Relaxed surfaces of AuTlS2 (I-42d)

Miller indices refer to the conventional cell with roughly a = 5.9 Å, c = 11.8 Å. A slab's termination, or an adsorbate's site, needn't be the most stable one. Unless it was free, the lattice is the bulk crystal's, which may come from another functional.

A (100) slab (8 Au, 16 S and 8 Tl atoms), relaxed in r2SCAN+rVV10 with the first 12 atoms held:
32
Lattice="5.8196 0 0 0 11.7985 0 0 0 26.0392" pbc="T T F"
S 4.365 7.374 11.471
S 1.549 4.424 11.565
S 1.361 10.324 11.565
S 4.365 1.475 11.659
Au 0 0 13.02
Au 2.91 2.95 13.02
Tl 0 5.899 13.02
Tl 2.91 8.849 13.02
S 1.455 1.475 14.38
S 4.271 4.424 14.475
S 4.459 10.324 14.475
S 1.455 7.374 14.569
Tl 1.532 9.43 7.385
Au 5.7 11.744 8.411
S 5.115 5.208 8.497
S 1.45 1.616 8.571
S 4.091 10.116 8.628
S 0.788 6.744 8.681
Au 2.977 5.963 8.965
Tl 2.904 0.036 10.086
Tl 5.755 3.106 10.15
Au 0.582 8.448 10.322
Au 3.492 6.3 15.717
Tl 2.846 11.642 15.889
Tl 5.813 2.913 15.953
Au 0.067 8.785 17.074
S 1.181 4.632 17.411
S 3.698 8.004 17.358
S 4.36 1.333 17.468
S 2.205 9.54 17.542
Au 2.79 3.004 17.629
Tl 4.442 5.318 18.654

A (100) slab (8 Au, 16 S and 8 Tl atoms), relaxed in r2SCAN+rVV10 with the first 16 atoms held:
32
Lattice="5.8196 0 0 0 11.7985 0 0 0 27.4942" pbc="T T F"
S 4.365 7.374 11.471
S 1.549 4.424 11.565
S 1.361 10.324 11.565
S 4.365 1.475 11.659
Au 0 0 13.02
Au 2.91 2.95 13.02
Tl 0 5.899 13.02
Tl 2.91 8.849 13.02
S 1.455 1.475 14.38
S 4.271 4.424 14.475
S 4.459 10.324 14.475
S 1.455 7.374 14.569
Tl 2.91 0 15.929
Tl 0 2.95 15.929
Au 2.91 5.899 15.929
Au 0 8.849 15.929
Tl 2.609 8.246 7.294
S 4.5 10.35 8.443
S 0.848 6.314 8.699
Au 5.574 8.348 8.855
Tl 4.857 4.108 9.927
Au 2.553 6.527 10.264
Tl 3.489 11.25 10.505
S 4.19 7.535 17.168
S 1.655 10.072 17.345
S 1.661 4.274 17.363
S 4.286 1.56 17.482
Au 0.038 11.68 17.538
Tl 0.298 6.266 18.078
S 1.232 6.921 20.477
Au 4.793 6.195 20.722
S 2.611 5.482 21.026

A (101) slab (6 Au, 12 S and 6 Tl atoms), relaxed in r2SCAN+rVV10 with the first 10 atoms held:
24
Lattice="5.8196 0 0 -2.9098 6.5779 0 0 0 29.4053" pbc="T T F"
S 4.271 0.75 11.767
Tl 2.91 5.362 12.419
S 1.455 3.354 13.156
Au 2.91 1.429 13.724
S -1.361 6.041 14.376
Au 0 4.074 15.029
S 4.365 2.15 15.597
Tl 0 0.142 16.334
S 1.361 4.753 16.986
Tl 2.91 2.787 17.638
Tl -0.552 1.934 7.169
S 1.333 5.77 7.5
Au 2.884 0.635 8.677
Au 2.808 4.909 9.028
S 1.59 2.475 9.115
S -1.229 4.873 10.533
Tl 0.006 2.632 11.117
S 1.081 1.136 18.436
Au -1.371 5.566 19.093
S 4.18 3.387 19.761
Tl 1.482 5.027 20.33
S 1.001 1.92 21.498
Au 4.595 1.33 21.831
S 2.42 0.723 22.343

A (103) slab (16 Au, 32 S and 16 Tl atoms), relaxed in r2SCAN+rVV10 with the first 22 atoms held:
64
Lattice="5.8196 0 0 0 21.0717 0 0 0 27.4342" pbc="T T F"
Tl 2.91 0.133 11.68
Tl 0 10.669 11.68
S 1.361 2.164 12.088
S 4.271 12.7 12.088
Tl 2.91 4.195 12.495
Tl 0 14.731 12.495
S 1.455 6.305 12.85
S 4.365 16.84 12.85
Au 2.91 8.258 13.31
Au 0 18.794 13.31
S 1.549 10.289 13.717
S 4.459 20.825 13.717
Au 0 1.784 14.124
Au 2.91 12.32 14.124
S 4.365 3.738 14.584
S 1.455 14.274 14.584
Tl 0 5.847 14.939
Tl 2.91 16.383 14.939
S 4.271 7.878 15.346
S 1.361 18.414 15.346
Tl 0 9.909 15.754
Tl 2.91 20.445 15.754
S 1.014 2.857 7.631
S 4.966 9.539 7.753
S 4.316 13.311 7.755
S 0.396 8.019 8.184
S 4.324 17.801 8.219
Tl 0.63 19.949 8.345
Au 2.758 1.695 8.576
Au 0.02 11.834 8.705
Tl 2.023 5.157 8.782
Tl 5.087 15.535 8.803
Au 2.713 13.966 9.35
Tl 2.746 9.006 9.407
S 4.457 0.646 9.687
Au 0.396 2.611 9.936
Au 5.343 6.601 9.905
Au 2.88 18.258 9.931
S 1.859 11.408 10.016
S 4.462 4.491 10.38
S 1.315 15.492 10.399
S 1.279 19.32 11.231
S 4.448 8.478 11.425
S 1.539 1.565 16.009
S 4.189 11.794 16.203
S 4.225 15.622 17.036
S 1.553 5.551 17.054
S 4.769 19.706 17.419
Au 2.433 3.441 17.529
Au 3.305 7.432 17.498
Au 5.79 12.856 17.504
S 1.548 9.396 17.747
Tl 5.656 1.036 18.027
Au 5.623 17.148 18.084
Tl 2.177 15.579 18.632
Tl 4.933 4.886 18.652
Au 2.93 19.28 18.73
Au 5.668 8.348 18.858
Tl 3.539 11.165 19.089
S 3.306 2.023 19.25
S 1.415 13.313 19.215
S 2.056 0.503 19.681
S 1.406 17.803 19.679
S 3.923 7.185 19.803

A (211) slab (20 Au, 40 S and 20 Tl atoms), relaxed in r2SCAN+rVV10 with the first 30 atoms held:
80
Lattice="10.9303 0 0 -0.1708 14.3844 0 0 0 27.1076" pbc="T T F"
Tl 2.281 5.978 11.371
Tl 2.196 13.17 11.371
S 3.145 1.22 11.771
S 3.06 8.412 11.771
Tl 9.296 7.174 12.006
Tl 9.21 14.366 12.006
S 10.209 2.416 12.283
S 10.124 9.609 12.283
Au 5.465 1.177 12.642
Au 5.38 8.369 12.642
S 6.193 3.535 12.877
S 6.108 10.727 12.877
Au 1.549 2.373 13.277
Au 1.464 9.565 13.277
S 2.227 4.73 13.636
S 2.142 11.922 13.636
Tl 8.564 3.569 13.913
Tl 8.478 10.761 13.913
S 9.342 6.003 14.312
S 9.257 13.195 14.312
Tl 4.648 4.764 14.548
Tl 4.562 11.956 14.548
S 5.562 0.007 14.825
S 5.476 7.199 14.825
Au 0.732 5.96 15.183
Au 0.647 13.152 15.183
S 1.546 1.125 15.419
S 1.46 8.317 15.419
Au 7.746 7.155 15.819
Au 7.661 14.348 15.819
S 4.473 8.262 7.726
S 4.635 1.113 7.789
S 8.336 6.465 7.905
S 0.766 9.17 7.899
S 0.58 2.292 8.059
Tl 7.576 0.987 8.254
Au 9.716 10.107 8.568
S 7.523 10.752 8.591
S 7.665 4.666 8.675
Au 4.135 6.248 8.742
Au 9.688 3.535 8.775
Au 4.218 13.488 8.84
Tl 6.788 8.329 8.88
Au 0.229 7.309 9.146
Au 0.185 0.347 9.198
Tl 2.904 2.238 9.246
Tl 2.824 9.56 9.333
S 3.965 4.451 10.137
Au 7.03 12.388 10.126
S 3.984 11.671 10.223
S 10.714 12.846 10.491
S 10.781 5.551 10.59
Au 6.845 4.645 10.895
S 7.059 0.137 11.035
S 6.85 7.117 11.245
S 8.964 9.412 16.081
S 8.569 2.349 16.191
Tl 3.806 1.135 16.509
S 5.303 3.254 16.526
Tl 3.681 7.872 16.694
Au 6.842 10.008 16.712
S 4.603 10.48 16.759
Tl -0.017 2.471 17.136
S 1.297 4.629 17.322
Tl 0.315 9.733 17.349
S 1.271 12.031 17.392
Au 4.653 4.949 17.92
Au 4.285 12.418 17.944
S 7.902 12.725 17.894
S 8.123 6.277 18.098
Tl 10.25 13.474 18.118
Tl 10.623 6.332 18.174
Tl 6.917 0.572 18.565
S 4.352 0.138 18.82
Au 7.798 4.119 18.853
S 4.048 6.889 18.975
S 0.438 1.075 19.165
S 0.48 8.339 19.386
S 7.642 2.264 20.146
Tl 6.435 6.299 20.546

A (213) slab (20 Au, 40 S and 20 Tl atoms), relaxed in r2SCAN+rVV10 with the first 30 atoms held:
80
Lattice="13.0131 0 0 -2.6026 14.1481 0 0 0 25.252" pbc="T T F"
S 3.337 6.593 10.692
S 2.036 13.667 10.692
Tl 1.301 5.027 10.998
Tl 0 12.101 10.998
S 5.898 3.484 11.34
S 4.597 10.559 11.34
Tl 3.904 1.849 11.541
Tl 2.603 8.923 11.541
S 8.374 0.283 11.847
S 7.073 7.357 11.847
Au 5.205 5.745 12.083
Au 3.904 12.819 12.083
S 9.718 4.11 12.285
S 8.416 11.184 12.285
Au 7.808 2.567 12.626
Au 6.507 9.641 12.626
S 12.447 0.955 12.862
S 11.145 8.029 12.862
Tl 9.109 6.463 13.169
Tl 7.808 13.537 13.169
S 0.693 4.921 13.51
S -0.609 11.995 13.51
Tl 11.712 3.285 13.711
Tl 10.41 10.359 13.711
S 3.169 1.72 14.018
S 1.868 8.794 14.018
Au 1.301 0.107 14.254
Au 0 7.181 14.254
S 4.513 5.546 14.455
S 3.211 12.62 14.455
S 4.43 4.225 7.084
S 3.177 11.234 7.143
Au 4.836 6.431 7.6
Au 3.563 13.422 7.731
S 7.277 1.268 7.808
S 5.926 8.444 7.76
Tl 1.885 7.242 7.933
S 8.306 5.111 8.394
Au 2.996 3.416 8.659
Tl 6.314 3.477 8.734
Au 1.716 10.369 8.67
Tl 5.158 10.75 8.731
S 7.266 12.094 8.823
S 9.749 8.912 9.138
S 10.975 2.091 9.221
S -0.31 5.548 9.174
Tl 9.151 0.299 9.293
Tl 7.684 7.435 9.312
Au 11.33 7.315 9.555
S -2.054 12.905 9.734
Au 9.729 4.025 9.884
Au 9.719 10.967 10.19
Au 12.411 0.688 10.358
S 1.738 2.53 10.364
S 0.372 9.594 10.37
S 5.804 9.75 15.01
S 7.309 2.302 15.068
Au 2.238 3.797 15.062
Au 1.422 10.965 15.065
Tl 4.118 7.874 15.316
Tl 5.198 0.787 15.425
Au 9.001 0.81 15.571
S 8.354 6.659 15.652
Au 7.955 9.12 15.707
S 7.722 13.052 15.762
Au 10.168 5.329 16.14
S 11.094 3.182 16.167
Au 10.042 12.932 16.223
S 9.978 10.229 16.268
Tl -0.353 9.317 16.618
Tl 6.218 4.656 16.66
Tl 1.611 5.832 16.699
S -0.859 6.637 16.66
Tl 4.976 11.96 16.712
S -0.753 13.586 16.666
S 0.814 12.338 16.932
S 2.502 2.87 17.255
S 4.364 2.145 17.558
S 3.029 7.662 17.599
Tl 12.706 1.437 17.752

A (116) slab (12 Au, 24 S and 12 Tl atoms), relaxed in r2SCAN+rVV10 with the first 16 atoms held:
48
Lattice="8.2302 0 0 0 13.6824 0 0 0 23.7435" pbc="T T F"
Tl 0 2.544 10.749
Au 4.115 2.544 10.749
Tl 2.058 9.385 10.749
Au 6.173 9.385 10.749
S 4.049 4.976 11.221
S 0.067 5.096 11.163
S 6.239 11.817 11.221
S 1.991 11.937 11.163
Au 2.058 5.672 12.523
Tl 6.173 5.672 12.523
Au 0 12.513 12.523
Tl 4.115 12.513 12.523
S 4.182 1.383 12.938
S 6.106 8.224 12.938
S 8.164 1.263 12.995
S 2.124 8.104 12.995
Tl 0.85 3.104 7.075
Tl 1.207 9.945 7.075
S 6.151 5.697 7.403
S 1.878 5.783 7.437
S 4.137 12.538 7.403
S 0.179 12.625 7.437
Au 6.229 3.587 8.276
Au 4.059 10.428 8.276
Au 8.115 6.573 8.461
Au 2.173 13.414 8.461
Tl 3.964 5.966 8.768
Tl 6.324 12.807 8.768
S 2.123 1.901 9.484
S 8.164 8.742 9.484
S 6.109 1.688 9.564
S 4.178 8.53 9.564
Tl 2.061 2.174 14.306
Tl 8.227 9.016 14.306
Au 6.212 1.533 14.383
Au 4.075 8.374 14.383
S 6.201 4.224 14.636
S 4.086 11.065 14.636
S 2.039 4.709 14.861
S 0.018 11.55 14.861
Au 8.162 5.537 15.362
Au 2.125 12.378 15.362
S 3.031 0.649 16.364
S 5.074 0.962 16.422
S 7.257 7.49 16.364
S 5.214 7.803 16.422
Tl 4.368 4.909 16.71
Tl 5.92 11.75 16.71

A (001) slab (6 Au, 12 S and 6 Tl atoms), relaxed in r2SCAN+rVV10 with the first 12 atoms held:
24
Lattice="5.8196 0 0 0 5.8196 0 0 0 30.623" pbc="T T F"
Tl 0 0 11.624
Au 2.91 2.91 11.624
S 1.549 1.455 13.099
S 4.271 4.365 13.099
Au 2.91 0 14.574
Tl 0 2.91 14.574
S 4.365 1.361 16.049
S 1.455 4.459 16.049
Au 0 0 17.524
Tl 2.91 2.91 17.524
S 1.361 1.455 18.999
S 4.459 4.365 18.999
S 0.65 0.749 6.86
S 5.17 5.071 6.86
Tl 2.91 0 8.12
Au 0 2.91 9.729
S 4.167 1.381 10.124
S 1.652 4.439 10.124
Au 0 2.91 20.44
Tl 2.91 0 20.494
S 4.548 1.338 22.018
S 1.272 4.482 22.018
Au 2.91 2.91 22.277
Tl 0 0 24.131
